Relaxed crystal structures

CdHSI (Pmn21), relaxed in rev-vdW-DF2:
{"group": "Pmn2_1", "cell": {"a": 4.143, "b": 7.075, "c": 6.48}, "sites": [["Cd", "2a", 0, 0.2052, 0], ["H", "2a", 0, 0.7741, 0.1361], ["S", "2a", 0, 0.9184, 0.2769], ["I", "2a", 0, 0.5985, 0.7608]]}

NH4I (P4/nmm), relaxed in rev-vdW-DF2:
{"group": "P4/nmm", "origin": 2, "cell": {"a": 6.098, "c": 4.372}, "sites": [["N", "2a", 0.75, 0.25, 0], ["I", "2c", 0.25, 0.25, 0.458], ["H", "8i", 0.25, 0.6097, 0.1376]]}

LiI·H2O (Pmma), relaxed in rev-vdW-DF2:
{"group": "Pmma", "cell": {"a": 8.401, "b": 4.417, "c": 4.254}, "sites": [["Li", "2a", 0, 0, 0], ["O", "2e", 0.25, 0, 0.0872], ["I", "2d", 0, 0.5, 0.5], ["H", "4k", 0.25, 0.1755, 0.232]]}

LiI·H2O (Pmma), relaxed in rev-vdW-DF2:
{"group": "Pmma", "cell": {"a": 6.332, "b": 4.348, "c": 5.564}, "sites": [["Li", "2a", 0, 0, 0], ["O", "2e", 0.25, 0, 0.2347], ["I", "2f", 0.25, 0.5, 0.7407], ["H", "4k", 0.25, 0.1778, 0.3461]]}

CsHI2 (I4/mcm), relaxed in rev-vdW-DF2:
{"group": "I4/mcm", "cell": {"a": 8.32, "c": 9.428}, "sites": [["Cs", "4a", 0, 0, 0.25], ["H", "4d", 0, 0.5, 0], ["I", "8h", 0.1637, 0.6637, 0]]}

Cs2I3(HF2) (C2/m), relaxed in rev-vdW-DF2:
{"group": "C2/m", "cell": {"a": 6.638, "b": 6.757, "c": 12.537, "beta": 106.76}, "sites": [["H", "2a", 0, 0, 0], ["F", "4i", 0.1803, 0, 0.0175], ["Cs", "4i", 0.6182, 0, 0.1647], ["I", "4i", 0.2005, 0, 0.3196], ["I", "2c", 0, 0, 0.5]]}

KI3 (C2/m), relaxed in rev-vdW-DF2:
{"group": "C2/m", "cell": {"a": 6.506, "b": 6.328, "c": 9.25, "beta": 114.31}, "sites": [["K", "2a", 0, 0, 0], ["I", "4i", 0.5856, 0, 0.2095], ["I", "2d", 0.5, 0, 0.5]]}

NH4In2I3 (P3m1), relaxed in rev-vdW-DF2:
{"group": "P3m1", "cell": {"a": 5.97, "c": 7.308}, "sites": [["N", "1a", 0, 0, 0], ["H", "1a", 0, 0, 0.1429], ["H", "3d", 0.9048, 0.0952, 0.9523], ["In", "1b", "1/3", "2/3", 0.6387], ["In", "1c", "2/3", "1/3", 0.3263], ["I", "1a", 0, 0, 0.5006], ["I", "1b", "1/3", "2/3", 0.1764], ["I", "1c", "2/3", "1/3", 0.8321]]}

NH4In2I3 (P3m1), relaxed in r2SCAN:
{"group": "P3m1", "cell": {"a": 6.034, "c": 7.436}, "sites": [["N", "1a", 0, 0, 0], ["H", "1a", 0, 0, 0.1386], ["H", "3d", 0.9069, 0.0931, 0.9537], ["In", "1b", "1/3", "2/3", 0.6241], ["In", "1c", "2/3", "1/3", 0.3152], ["I", "1a", 0, 0, 0.5025], ["I", "1b", "1/3", "2/3", 0.1853], ["I", "1c", "2/3", "1/3", 0.8487]]}

In2PH4I3 (P3m1), relaxed in rev-vdW-DF2:
{"group": "P3m1", "cell": {"a": 6.06, "c": 7.704}, "sites": [["P", "1a", 0, 0, 0], ["H", "1a", 0, 0, 0.1851], ["H", "3d", 0.8729, 0.1271, 0.9355], ["In", "1b", "1/3", "2/3", 0.6274], ["In", "1c", "2/3", "1/3", 0.3286], ["I", "1a", 0, 0, 0.5107], ["I", "1b", "1/3", "2/3", 0.1619], ["I", "1c", "2/3", "1/3", 0.7578]]}

NH4In2I3 (Cmm2), relaxed in r2SCAN+rVV10:
{"group": "Cmm2", "cell": {"a": 17.853, "b": 5.96, "c": 4.239}, "sites": [["N", "2a", 0, 0, 0], ["H", "4d", 0.0473, 0, 0.1404], ["H", "4e", 0, 0.1418, 0.8595], ["In", "4d", 0.3333, 0, 0.0781], ["I", "4d", 0.1683, 0, 0.4955], ["I", "2b", 0, 0.5, 0.5056]]}

NH4GeI3 (R3m), relaxed in rev-vdW-DF2:
{"group": "R3m", "cell": {"a": 8.323, "c": 10.453}, "sites": [["N", "3a", 0, 0, 0.055], ["H", "3a", 0, 0, 0.9562], ["H", "9b", 0.0676, 0.9324, 0.0898], ["Ge", "3a", 0, 0, 0.5358], ["I", "9b", 0.1661, 0.8339, 0.3371]]}

NH4In2I3 (P-42m), relaxed in rev-vdW-DF2:
{"group": "P-42m", "cell": {"a": 4.214, "c": 12.654}, "sites": [["N", "1a", 0, 0, 0], ["H", "4n", 0.1429, 0.1429, 0.0478], ["In", "2g", 0, 0, 0.3363], ["I", "1b", 0.5, 0.5, 0.5], ["I", "2h", 0.5, 0.5, 0.1713]]}

NH4In2I3 (Cmm2), relaxed in rev-vdW-DF2:
{"group": "Cmm2", "cell": {"a": 17.879, "b": 5.957, "c": 4.233}, "sites": [["N", "2a", 0, 0, 0], ["H", "4d", 0.0478, 0, 0.1422], ["H", "4e", 0, 0.1435, 0.8577], ["In", "4d", 0.3337, 0, 0.0256], ["I", "4d", 0.1691, 0, 0.4871], ["I", "2b", 0, 0.5, 0.5083]]}

NH4In2I3 (Amm2), relaxed in rev-vdW-DF2:
{"group": "Amm2", "cell": {"a": 4.698, "b": 20.216, "c": 5.24}, "sites": [["N", "2a", 0, 0, 0], ["H", "4c", 0.1784, 0, 0.1189], ["H", "4d", 0, 0.0426, 0.8896], ["I", "2b", 0.5, 0, 0.4986], ["I", "4d", 0, 0.171, -0.0861], ["In", "4e", 0.5, 0.1726, 0.4362]]}
